Relaxed structures from a DFT study of the reaction O-H* + O-Zr(NMe2)3* → (O)2Zr(NMe2)2* + HNMe2 (later ligand exchange; following O-H* + Zr(NMe2)4 → O-Zr(NMe2)3* + HNMe2; the grafted Zr is bonded to one O and two OH of the surface) on hydroxylated α-Al2O3(0001), with 15.3 bridging OH per nm²

They can include metastable forms and reference structures, such as a clean host or a free molecule. Learned potentials proposed many of the starting structures, and made any amorphous part.

A slab (Al49C6H38N3O84Zr), relaxed in r2SCAN+rVV10 with the first 35 atoms held:
181
Lattice="12.5758 0 0 -6.2879 10.891 0 0 0 25" pbc="T T F"
Al 0.001 0 6
Al 8.085 1.556 6
Al 3.594 3.112 6
Al -0.897 4.668 6
Al 7.187 6.224 6
Al 2.696 7.78 6
Al -1.796 9.335 6
O 11.002 0.59 6.137
O 1.299 1.069 6.137
O 3.871 1.453 6.137
O 6.511 2.146 6.137
O 9.383 2.625 6.137
O -0.621 3.009 6.137
O 2.019 3.702 6.137
O 4.892 4.181 6.137
O 7.464 4.565 6.137
O -2.472 5.258 6.137
O 0.401 5.737 6.137
O 2.972 6.121 6.137
O 5.612 6.814 6.137
O -4.091 7.293 6.137
O -1.519 7.677 6.137
O 1.121 8.369 6.137
O 3.994 8.848 6.137
O 6.565 9.233 6.137
O -3.37 9.925 6.137
O -0.498 10.404 6.137
O 2.074 10.788 6.137
Al 5.39 1.038 7.002
Al 0.899 2.594 7.002
Al 8.984 4.149 7.002
Al 4.492 5.705 7.002
Al 0.001 7.261 7.002
Al -4.49 8.817 7.002
Al 3.594 10.373 7.002
Al 2.694 0.517 7.281
Al 10.779 2.073 7.282
Al 6.291 3.63 7.28
Al 1.797 5.191 7.28
Al -2.694 6.743 7.281
Al 5.39 8.298 7.281
Al 0.899 9.854 7.281
O 4.27 0.07 8.283
O 6.786 0.56 8.278
O 9.598 0.933 8.278
O -0.216 1.624 8.285
O 2.296 2.119 8.286
O 5.105 2.489 8.283
O 7.872 3.174 8.281
O 10.388 3.667 8.285
O 0.615 4.044 8.286
O 3.377 4.729 8.275
O 5.892 5.222 8.276
O 8.704 5.597 8.279
O -1.115 6.289 8.281
O 1.396 6.784 8.275
O 4.211 7.155 8.272
O 6.974 7.842 8.278
O -3.094 8.34 8.275
O -0.288 8.716 8.276
O 2.478 9.402 8.277
O 4.992 9.893 8.275
O -4.778 10.27 8.28
Al 3.596 3.117 9.143
Al 7.193 6.219 9.15
Al 8.088 1.551 9.153
Al -0.898 4.672 9.156
Al 2.698 7.783 9.158
Al -1.799 9.334 9.151
Al 6.283 10.886 9.151
Al 5.385 1.039 9.612
Al 0.898 2.592 9.609
Al 8.989 4.145 9.616
Al 4.501 5.714 9.6
Al -0.005 7.274 9.61
Al -4.499 8.809 9.613
Al 3.587 10.362 9.616
O 2.972 6.338 10.421
O 8.358 0.124 10.464
O 11.182 0.47 10.464
O 1.105 0.962 10.472
O 3.851 1.684 10.472
O 6.694 2.035 10.466
O 9.206 2.519 10.475
O -0.596 3.227 10.501
O 2.193 3.611 10.492
O 4.701 4.077 10.467
O 7.469 4.781 10.461
O -2.275 5.133 10.475
O 0.209 5.629 10.462
O 5.813 6.694 10.451
O 8.31 7.18 10.464
O -1.528 7.902 10.455
O 1.303 8.263 10.456
O 3.799 8.735 10.462
O 6.555 9.441 10.464
O -3.195 9.812 10.465
O -0.695 10.306 10.464
Al 1.805 5.263 11.333
Al 2.679 0.509 11.377
Al 10.788 2.064 11.399
Al 6.298 3.626 11.384
Al -2.68 6.734 11.389
Al 5.373 8.264 11.413
Al 0.897 9.853 11.387
Al 8.066 1.574 11.728
Al 3.585 3.133 11.704
Al -0.887 4.682 11.74
Al 7.178 6.24 11.716
Al -1.828 9.364 11.723
Al 6.24 10.845 11.718
Al 2.658 7.786 11.754
O 4.218 7.33 12.513
O -0.286 8.888 12.539
O 4.036 0.011 12.618
O 6.928 0.451 12.604
H 4.795 0.618 12.649
O 9.608 1.109 12.575
O -0.433 1.475 12.632
H 0.428 1.909 12.617
O 2.365 2.078 12.608
O 5.103 2.646 12.562
O 7.655 3.097 12.629
O -1.99 3.547 12.63
O 6.024 5.113 12.576
H 4.008 5.243 12.603
O 8.716 5.754 12.566
O -1.3 6.208 12.616
O 1.593 6.631 12.612
O 6.775 7.749 12.627
O -2.938 8.22 12.615
H 7.53 8.359 12.648
O 2.257 9.326 12.628
O 5.111 9.752 12.6
O -4.77 10.449 12.556
H 8.393 3.729 12.66
O 0.698 4.338 12.709
O 3.222 4.662 12.655
H -0.554 6.833 12.654
H 3.031 9.913 12.653
H 1.074 3.445 12.766
H 7.291 0.155 13.442
H 6.337 4.868 13.449
H -2.545 7.942 13.446
H 9.765 1.35 13.488
H 2.672 1.83 13.486
H 5.301 2.853 13.475
H -1.64 3.303 13.489
H 8.876 6.007 13.476
H 4.252 7.055 13.457
H -0.116 9.053 13.466
H 5.381 9.426 13.461
H -4.58 10.583 13.484
Zr 1.831 5.641 14.389
H 0.33 2.442 14.537
H 1.171 8.628 14.818
H 4.63 4.51 15.076
N 3.73 6.408 15.07
H 5.77 5.872 15.242
H 3.217 8.439 15.276
H -0.558 8.588 15.285
C 0.854 2.615 15.474
N 1.537 3.878 15.488
C 4.767 5.502 15.518
N 0.497 6.768 15.524
C 0.454 8.209 15.531
H 1.538 1.76 15.639
H 4.919 8.078 15.582
C 3.891 7.699 15.713
H -1.539 6.546 16.032
H 0.105 2.554 16.283
H -0.511 5.149 16.395
C -0.539 6.239 16.383
H 0.693 8.624 16.524
H 4.772 5.373 16.613
C 2.069 4.121 16.822
H 3.702 7.662 16.799
H 2.504 5.123 16.904
H 2.852 3.397 17.097
H -0.442 6.6 17.42
H 1.278 4.053 17.585

A slab (Al49C4H31N2O84Zr), relaxed in r2SCAN+rVV10 with the first 35 atoms held:
171
Lattice="12.5758 0 0 -6.2879 10.891 0 0 0 25" pbc="T T F"
Al 0.001 0 6
Al 8.085 1.556 6
Al 3.594 3.112 6
Al -0.897 4.668 6
Al 7.187 6.224 6
Al 2.696 7.78 6
Al -1.796 9.335 6
O 11.002 0.59 6.137
O 1.299 1.069 6.137
O 3.871 1.453 6.137
O 6.511 2.146 6.137
O 9.383 2.625 6.137
O -0.621 3.009 6.137
O 2.019 3.702 6.137
O 4.892 4.181 6.137
O 7.464 4.565 6.137
O -2.472 5.258 6.137
O 0.401 5.737 6.137
O 2.972 6.121 6.137
O 5.612 6.814 6.137
O -4.091 7.293 6.137
O -1.519 7.677 6.137
O 1.121 8.369 6.137
O 3.994 8.848 6.137
O 6.565 9.233 6.137
O -3.37 9.925 6.137
O -0.498 10.404 6.137
O 2.074 10.788 6.137
Al 5.39 1.038 7.002
Al 0.899 2.594 7.002
Al 8.984 4.149 7.002
Al 4.492 5.705 7.002
Al 0.001 7.261 7.002
Al -4.49 8.817 7.002
Al 3.594 10.373 7.002
Al 2.695 0.521 7.28
Al 10.781 2.075 7.281
Al 6.288 3.632 7.281
Al 1.798 5.187 7.283
Al -2.695 6.741 7.281
Al 5.39 8.298 7.281
Al 0.9 9.854 7.28
O 4.277 0.065 8.279
O 6.789 0.558 8.278
O 9.599 0.933 8.277
O -0.215 1.621 8.278
O 2.298 2.115 8.277
O 5.106 2.487 8.279
O 7.868 3.177 8.28
O 10.38 3.674 8.278
O 0.615 4.047 8.278
O 3.377 4.734 8.28
O 5.89 5.227 8.276
O 8.699 5.6 8.28
O -1.117 6.29 8.284
O 1.396 6.783 8.281
O 4.206 7.156 8.28
O 6.972 7.844 8.281
O -3.091 8.335 8.279
O -0.286 8.71 8.281
O 2.479 9.4 8.281
O 4.994 9.894 8.278
O -4.773 10.267 8.277
Al 0.006 0.001 9.149
Al 8.088 1.556 9.147
Al -1.796 9.333 9.137
Al 3.592 3.113 9.152
Al -0.895 4.667 9.151
Al 7.185 6.22 9.152
Al 2.694 7.776 9.155
Al 5.387 1.041 9.609
Al 0.898 2.601 9.615
Al 8.978 4.152 9.612
Al 4.484 5.705 9.615
Al -0.004 7.255 9.62
Al -4.494 8.812 9.611
Al 3.599 10.371 9.606
O 8.368 0.125 10.455
O 11.188 0.476 10.464
O 1.114 0.965 10.463
O 3.87 1.672 10.463
O 6.695 2.031 10.467
O 9.194 2.52 10.463
O -0.634 3.228 10.451
O 2.203 3.592 10.468
O 4.709 4.073 10.46
O 7.459 4.787 10.465
O -2.295 5.149 10.478
O 0.203 5.634 10.477
O 2.965 6.344 10.468
O 5.797 6.703 10.463
O 8.3 7.185 10.472
O -1.522 7.893 10.487
O 1.298 8.267 10.471
O 3.809 8.743 10.463
O 6.569 9.458 10.463
O -3.185 9.818 10.455
O -0.678 10.294 10.466
Al 2.696 0.52 11.388
Al 10.778 2.066 11.381
Al 6.285 3.627 11.387
Al 1.799 5.19 11.437
Al -2.705 6.726 11.419
Al 5.397 8.304 11.388
Al 0.926 9.863 11.358
Al 12.557 0.023 11.721
Al 8.063 1.581 11.719
Al 3.572 3.135 11.719
Al -0.937 4.673 11.714
Al 7.148 6.244 11.723
Al 2.699 7.786 11.728
Al -1.828 9.35 11.685
O 4.246 7.325 12.549
O 6.941 0.432 12.6
H 4.814 0.611 12.639
O 9.599 1.089 12.565
O -0.42 1.545 12.622
O 2.447 1.995 12.601
H 0.326 2.169 12.641
O 5.112 2.643 12.565
O 7.658 3.094 12.63
O 10.522 3.531 12.606
O 0.603 4.239 12.56
O 3.172 4.637 12.623
O 6.031 5.106 12.61
O 8.676 5.767 12.583
O 1.615 6.696 12.647
O 6.768 7.773 12.626
O -2.961 8.241 12.588
H 7.522 8.386 12.63
O -0.281 8.902 12.629
O 2.276 9.318 12.619
O 5.141 9.787 12.604
O -4.766 10.438 12.572
O -2.205 10.86 12.623
H 8.412 3.707 12.655
H 3.898 5.278 12.682
O -1.368 6.178 12.687
H 3.028 9.935 12.655
H 7.346 0.17 13.431
H -1.639 3.246 13.425
H 6.429 4.823 13.437
H -0.334 9.445 13.427
H 5.519 9.495 13.437
H 9.771 1.36 13.466
H 2.811 1.749 13.454
H 5.267 2.916 13.469
H 0.701 4.434 13.523
H 8.842 6.006 13.493
H 4.394 7.504 13.476
H -2.75 8.113 13.514
H -4.619 10.728 13.472
Zr 0.073 6.905 13.804
N 0.363 5.247 15.113
H 1.264 9.675 15.063
H -1.607 4.538 15.181
H 2.383 5.769 15.34
N -0.31 8.324 15.332
H -0.387 3.338 15.661
C -0.653 4.41 15.705
C 0.406 9.513 15.725
H -0.225 10.421 15.705
C 1.616 5.164 15.835
H 2.004 4.133 15.864
H -1.875 7.068 15.96
C -1.358 7.988 16.266
H -2.123 8.78 16.343
H 0.805 9.435 16.75
H -0.829 4.647 16.767
H 1.522 5.511 16.877
H -0.976 7.809 17.285

A slab (Al49C4H31N2O84Zr), relaxed in r2SCAN+rVV10 with the first 35 atoms held:
171
Lattice="12.5758 0 0 -6.2879 10.891 0 0 0 25" pbc="T T F"
Al 0.001 0 6
Al 8.085 1.556 6
Al 3.594 3.112 6
Al -0.897 4.668 6
Al 7.187 6.224 6
Al 2.696 7.78 6
Al -1.796 9.335 6
O 11.002 0.59 6.137
O 1.299 1.069 6.137
O 3.871 1.453 6.137
O 6.511 2.146 6.137
O 9.383 2.625 6.137
O -0.621 3.009 6.137
O 2.019 3.702 6.137
O 4.892 4.181 6.137
O 7.464 4.565 6.137
O -2.472 5.258 6.137
O 0.401 5.737 6.137
O 2.972 6.121 6.137
O 5.612 6.814 6.137
O -4.091 7.293 6.137
O -1.519 7.677 6.137
O 1.121 8.369 6.137
O 3.994 8.848 6.137
O 6.565 9.233 6.137
O -3.37 9.925 6.137
O -0.498 10.404 6.137
O 2.074 10.788 6.137
Al 5.39 1.038 7.002
Al 0.899 2.594 7.002
Al 8.984 4.149 7.002
Al 4.492 5.705 7.002
Al 0.001 7.261 7.002
Al -4.49 8.817 7.002
Al 3.594 10.373 7.002
Al 2.695 0.519 7.281
Al 10.78 2.075 7.281
Al 6.289 3.631 7.281
Al 1.797 5.189 7.281
Al -2.694 6.742 7.28
Al 5.39 8.298 7.28
Al 0.899 9.854 7.281
O 4.274 0.067 8.282
O 6.787 0.558 8.279
O 9.598 0.933 8.279
O -0.216 1.625 8.282
O 2.296 2.118 8.282
O 5.104 2.487 8.28
O 7.869 3.173 8.281
O 10.384 3.669 8.28
O 0.613 4.047 8.283
O 3.375 4.733 8.279
O 5.891 5.225 8.275
O 8.7 5.597 8.277
O -1.115 6.29 8.281
O 1.397 6.782 8.278
O 4.209 7.157 8.275
O 6.972 7.844 8.279
O -3.093 8.338 8.277
O -0.286 8.712 8.279
O 2.482 9.401 8.277
O 4.995 9.896 8.276
O -4.774 10.27 8.277
Al 0.004 0.001 9.146
Al 3.593 3.115 9.149
Al -0.897 4.672 9.15
Al 7.19 6.219 9.15
Al 2.695 7.778 9.149
Al -1.797 9.332 9.15
Al 8.085 1.551 9.154
Al 5.384 1.036 9.613
Al 0.896 2.603 9.615
Al 8.977 4.143 9.611
Al 4.493 5.706 9.608
Al -0.003 7.266 9.622
Al -4.49 8.81 9.609
Al 3.592 10.372 9.608
O 8.361 0.121 10.461
O 11.187 0.474 10.468
O 1.109 0.967 10.469
O 3.859 1.679 10.47
O 6.692 2.027 10.469
O 9.198 2.516 10.472
O -0.623 3.229 10.479
O 2.189 3.603 10.485
O 4.707 4.071 10.456
O 7.458 4.779 10.46
O -2.293 5.143 10.463
O 0.205 5.64 10.481
O 2.981 6.353 10.451
O 5.803 6.697 10.459
O 8.299 7.178 10.463
O -1.53 7.897 10.469
O 1.312 8.27 10.455
O 3.821 8.746 10.458
O 6.569 9.453 10.459
O -3.188 9.815 10.46
O -0.687 10.296 10.469
Al 2.691 0.514 11.379
Al 10.781 2.061 11.394
Al 6.288 3.62 11.387
Al 1.82 5.238 11.409
Al -2.699 6.733 11.401
Al 5.406 8.29 11.385
Al 0.904 9.846 11.383
Al 8.06 1.563 11.729
Al 3.576 3.142 11.71
Al -0.956 4.677 11.71
Al 7.154 6.233 11.72
Al 2.716 7.819 11.722
Al -1.816 9.352 11.717
Al 6.258 10.884 11.715
O 4.256 7.316 12.54
O 6.926 0.429 12.601
O 9.607 1.087 12.572
O -0.413 1.515 12.638
H 0.422 2.003 12.618
O 2.397 2.044 12.621
O 5.101 2.644 12.568
O 7.656 3.085 12.63
O 10.539 3.526 12.616
H 8.406 3.703 12.647
O 3.171 4.64 12.613
O 6.034 5.098 12.607
O 8.684 5.751 12.561
O 1.659 6.714 12.626
O 6.778 7.763 12.62
O -2.981 8.237 12.58
H 7.545 8.361 12.623
O -0.281 8.862 12.585
O 2.282 9.333 12.615
O 5.142 9.766 12.606
O -4.767 10.447 12.563
O -2.232 10.882 12.621
H 4.812 0.603 12.655
O 0.588 4.453 12.654
H 3.888 5.289 12.694
O -1.381 6.183 12.654
H 3.016 9.97 12.653
H 0.954 3.73 13.166
H 7.265 0.132 13.45
H 6.431 4.819 13.436
H 5.52 9.476 13.44
H 9.763 1.346 13.48
H 2.787 1.754 13.451
H 5.261 2.921 13.47
H -1.655 3.295 13.467
H 8.885 5.933 13.477
H 4.396 7.504 13.467
H -2.748 8.024 13.484
H -0.137 9.142 13.534
H -4.601 10.672 13.477
Zr 0.124 6.748 13.802
H 1.982 4.384 14.89
N -0.06 8.461 15.133
H -2.058 9.116 15.138
N 0.231 5.415 15.411
H 1.978 8.033 15.441
H 0.7 3.346 15.57
C 1.175 4.346 15.627
C -1.178 9.097 15.79
C 1.139 8.53 15.945
H -0.96 10.147 16.043
H 1.457 9.571 16.119
H -1.477 6.275 16.281
H -1.323 4.532 16.55
C -0.753 5.473 16.464
H 1.638 4.409 16.625
H -1.466 8.599 16.732
H 1.014 8.049 16.928
H -0.305 5.663 17.454

A slab (Al49C4H31N2O84Zr), relaxed in r2SCAN+rVV10 with the first 35 atoms held:
171
Lattice="12.5758 0 0 -6.2879 10.891 0 0 0 25" pbc="T T F"
Al 0.001 0 6
Al 8.085 1.556 6
Al 3.594 3.112 6
Al -0.897 4.668 6
Al 7.187 6.224 6
Al 2.696 7.78 6
Al -1.796 9.335 6
O 11.002 0.59 6.137
O 1.299 1.069 6.137
O 3.871 1.453 6.137
O 6.511 2.146 6.137
O 9.383 2.625 6.137
O -0.621 3.009 6.137
O 2.019 3.702 6.137
O 4.892 4.181 6.137
O 7.464 4.565 6.137
O -2.472 5.258 6.137
O 0.401 5.737 6.137
O 2.972 6.121 6.137
O 5.612 6.814 6.137
O -4.091 7.293 6.137
O -1.519 7.677 6.137
O 1.121 8.369 6.137
O 3.994 8.848 6.137
O 6.565 9.233 6.137
O -3.37 9.925 6.137
O -0.498 10.404 6.137
O 2.074 10.788 6.137
Al 5.39 1.038 7.002
Al 0.899 2.594 7.002
Al 8.984 4.149 7.002
Al 4.492 5.705 7.002
Al 0.001 7.261 7.002
Al -4.49 8.817 7.002
Al 3.594 10.373 7.002
Al 2.695 0.519 7.281
Al 10.78 2.075 7.281
Al 6.289 3.631 7.281
Al 1.797 5.189 7.281
Al -2.694 6.742 7.28
Al 5.39 8.298 7.28
Al 0.899 9.854 7.281
O 4.274 0.067 8.283
O 6.787 0.558 8.279
O 9.598 0.933 8.279
O -0.216 1.625 8.282
O 2.296 2.118 8.282
O 5.104 2.487 8.28
O 7.869 3.173 8.281
O 10.384 3.67 8.28
O 0.613 4.047 8.283
O 3.375 4.733 8.279
O 5.891 5.225 8.275
O 8.7 5.597 8.277
O -1.115 6.29 8.281
O 1.397 6.782 8.278
O 4.209 7.157 8.275
O 6.972 7.844 8.279
O -3.093 8.337 8.277
O -0.286 8.712 8.279
O 2.481 9.401 8.277
O 4.995 9.896 8.276
O -4.774 10.27 8.277
Al 0.004 0.001 9.146
Al 3.593 3.115 9.148
Al -0.897 4.672 9.15
Al 7.19 6.219 9.15
Al 2.695 7.778 9.149
Al -1.797 9.332 9.15
Al 8.085 1.551 9.154
Al 5.384 1.036 9.613
Al 0.896 2.603 9.615
Al 8.977 4.143 9.611
Al 4.493 5.706 9.608
Al -0.003 7.266 9.622
Al -4.49 8.81 9.609
Al 3.592 10.372 9.608
O 8.361 0.121 10.461
O 11.187 0.474 10.468
O 1.109 0.967 10.469
O 3.859 1.679 10.47
O 6.692 2.027 10.469
O 9.198 2.516 10.472
O -0.623 3.229 10.478
O 2.189 3.602 10.485
O 4.707 4.071 10.456
O 7.458 4.779 10.46
O -2.293 5.143 10.463
O 0.205 5.64 10.481
O 2.981 6.353 10.452
O 5.803 6.697 10.459
O 8.299 7.178 10.463
O -1.529 7.897 10.47
O 1.312 8.27 10.455
O 3.821 8.746 10.459
O 6.569 9.454 10.46
O -3.188 9.816 10.46
O -0.687 10.296 10.469
Al 2.691 0.514 11.379
Al 10.781 2.06 11.394
Al 6.288 3.62 11.387
Al 1.82 5.238 11.409
Al -2.699 6.733 11.401
Al 5.406 8.291 11.385
Al 0.904 9.846 11.383
Al 8.06 1.563 11.729
Al 3.576 3.142 11.71
Al -0.956 4.677 11.71
Al 7.154 6.233 11.72
Al 2.716 7.818 11.722
Al -1.816 9.352 11.717
Al 6.259 10.884 11.715
O 4.256 7.316 12.541
O 6.926 0.429 12.601
O 9.607 1.087 12.572
O -0.413 1.515 12.637
H 0.422 2.004 12.615
O 2.398 2.043 12.621
O 5.101 2.644 12.569
O 7.656 3.084 12.63
O 10.539 3.526 12.616
H 8.406 3.703 12.647
O 3.171 4.64 12.613
O 6.034 5.098 12.608
O 8.684 5.751 12.561
O 1.659 6.714 12.627
O 6.779 7.763 12.62
O -2.981 8.238 12.579
H 7.546 8.361 12.623
O -0.282 8.863 12.586
O 2.282 9.333 12.615
O 5.143 9.766 12.607
O -4.767 10.447 12.563
O -2.232 10.882 12.621
H 4.812 0.603 12.655
O 0.588 4.453 12.653
H 3.888 5.288 12.694
O -1.381 6.183 12.654
H 3.015 9.97 12.654
H 0.955 3.73 13.165
H 6.431 4.819 13.436
H 5.524 9.477 13.438
H 7.264 0.132 13.45
H 9.762 1.346 13.48
H 2.788 1.756 13.452
H 5.26 2.92 13.471
H -1.655 3.294 13.467
H 8.885 5.933 13.477
H 4.395 7.505 13.468
H -2.75 8.026 13.484
H -0.138 9.143 13.535
H -4.6 10.672 13.477
Zr 0.123 6.751 13.801
H 1.986 4.397 14.891
N -0.063 8.465 15.132
H -2.064 9.11 15.142
N 0.229 5.418 15.41
H 1.976 8.042 15.441
H 0.713 3.353 15.577
C 1.18 4.356 15.629
C -1.185 9.088 15.794
C 1.133 8.531 15.948
H 1.446 9.571 16.133
H -0.973 10.137 16.058
H -1.49 6.265 16.269
H -1.322 4.524 16.545
C -0.759 5.47 16.458
H 1.644 4.428 16.627
H -1.47 8.58 16.731
H 1.009 8.039 16.926
H -0.318 5.667 17.45

A slab (Al49C4H31N2O84Zr), relaxed in r2SCAN+rVV10 with the first 35 atoms held:
171
Lattice="12.5758 0 0 -6.2879 10.891 0 0 0 25" pbc="T T F"
Al 0.001 0 6
Al 8.085 1.556 6
Al 3.594 3.112 6
Al -0.897 4.668 6
Al 7.187 6.224 6
Al 2.696 7.78 6
Al -1.796 9.335 6
O 11.002 0.59 6.137
O 1.299 1.069 6.137
O 3.871 1.453 6.137
O 6.511 2.146 6.137
O 9.383 2.625 6.137
O -0.621 3.009 6.137
O 2.019 3.702 6.137
O 4.892 4.181 6.137
O 7.464 4.565 6.137
O -2.472 5.258 6.137
O 0.401 5.737 6.137
O 2.972 6.121 6.137
O 5.612 6.814 6.137
O -4.091 7.293 6.137
O -1.519 7.677 6.137
O 1.121 8.369 6.137
O 3.994 8.848 6.137
O 6.565 9.233 6.137
O -3.37 9.925 6.137
O -0.498 10.404 6.137
O 2.074 10.788 6.137
Al 5.39 1.038 7.002
Al 0.899 2.594 7.002
Al 8.984 4.149 7.002
Al 4.492 5.705 7.002
Al 0.001 7.261 7.002
Al -4.49 8.817 7.002
Al 3.594 10.373 7.002
Al 2.696 0.519 7.281
Al 10.78 2.075 7.281
Al 6.289 3.631 7.281
Al 1.797 5.189 7.281
Al -2.694 6.742 7.281
Al 5.39 8.298 7.28
Al 0.899 9.854 7.282
O 4.274 0.067 8.283
O 6.787 0.558 8.279
O 9.598 0.933 8.279
O -0.216 1.624 8.282
O 2.296 2.118 8.282
O 5.104 2.487 8.28
O 7.869 3.173 8.281
O 10.384 3.669 8.28
O 0.613 4.047 8.283
O 3.376 4.733 8.279
O 5.891 5.225 8.275
O 8.7 5.597 8.277
O -1.116 6.29 8.281
O 1.397 6.782 8.278
O 4.209 7.157 8.275
O 6.972 7.844 8.279
O -3.093 8.337 8.277
O -0.286 8.712 8.28
O 2.481 9.401 8.278
O 4.995 9.896 8.276
O -4.774 10.27 8.277
Al 0.004 0.001 9.146
Al 3.593 3.115 9.148
Al -0.897 4.673 9.149
Al 7.19 6.219 9.15
Al 2.695 7.778 9.15
Al 8.085 1.551 9.154
Al -1.797 9.332 9.151
Al 5.384 1.036 9.613
Al 0.896 2.603 9.615
Al 8.977 4.143 9.611
Al 4.493 5.707 9.608
Al -0.003 7.266 9.622
Al -4.49 8.81 9.609
Al 3.592 10.372 9.608
O 8.361 0.12 10.461
O 11.187 0.474 10.468
O 1.109 0.967 10.469
O 3.859 1.679 10.47
O 6.691 2.027 10.469
O 9.197 2.516 10.472
O -0.623 3.228 10.478
O 2.189 3.603 10.484
O 4.707 4.071 10.456
O 7.458 4.779 10.46
O -2.293 5.143 10.463
O 0.205 5.64 10.48
O 2.981 6.353 10.451
O 5.803 6.697 10.459
O 8.3 7.179 10.463
O -1.529 7.897 10.47
O 1.312 8.27 10.455
O 3.821 8.746 10.459
O 6.569 9.453 10.46
O -3.188 9.816 10.461
O -0.687 10.296 10.47
Al 2.691 0.515 11.379
Al 10.781 2.06 11.394
Al 6.288 3.621 11.387
Al 1.819 5.238 11.408
Al -2.698 6.733 11.402
Al 5.406 8.29 11.385
Al 0.904 9.846 11.384
Al 8.06 1.563 11.729
Al 3.577 3.142 11.709
Al -0.957 4.676 11.71
Al 7.155 6.233 11.72
Al 2.716 7.818 11.723
Al -1.816 9.352 11.719
Al 6.259 10.884 11.715
O 4.256 7.316 12.541
O 6.925 0.429 12.601
O 9.607 1.086 12.571
O -0.413 1.514 12.637
H 0.422 2.003 12.615
O 2.395 2.046 12.619
O 5.1 2.644 12.568
O 7.656 3.084 12.63
O 10.538 3.525 12.616
H 8.407 3.702 12.647
O 3.171 4.641 12.612
O 6.034 5.099 12.607
O 8.685 5.751 12.561
O 1.659 6.713 12.626
O 6.779 7.763 12.621
O -2.981 8.237 12.581
H 7.546 8.36 12.622
O -0.282 8.862 12.589
O 2.282 9.333 12.616
O 5.144 9.765 12.607
O -4.767 10.448 12.563
O -2.233 10.883 12.622
H 4.811 0.603 12.658
O 0.588 4.452 12.653
H 3.887 5.29 12.693
O -1.381 6.182 12.654
H 3.015 9.97 12.654
H 0.955 3.727 13.161
H 6.431 4.82 13.436
H 5.527 9.476 13.438
H 7.261 0.134 13.451
H 9.763 1.342 13.48
H 2.779 1.762 13.453
H 5.258 2.922 13.471
H -1.655 3.294 13.466
H 8.886 5.932 13.477
H 4.396 7.506 13.468
H -2.75 8.025 13.485
H -0.137 9.141 13.538
H -4.599 10.671 13.478
Zr 0.125 6.744 13.802
H 1.994 4.387 14.876
N -0.054 8.454 15.138
H -2.051 9.112 15.168
N 0.238 5.406 15.407
H 1.986 8.023 15.425
H 0.727 3.342 15.573
C 1.193 4.346 15.62
C -1.172 9.061 15.821
C 1.15 8.51 15.943
H 1.467 9.549 16.132
H -0.952 10.097 16.123
H -1.468 6.256 16.288
C -0.735 5.463 16.47
H 1.665 4.42 16.614
H -1.297 4.517 16.568
H -1.464 8.522 16.739
H 1.033 8.013 16.919
H -0.279 5.663 17.454
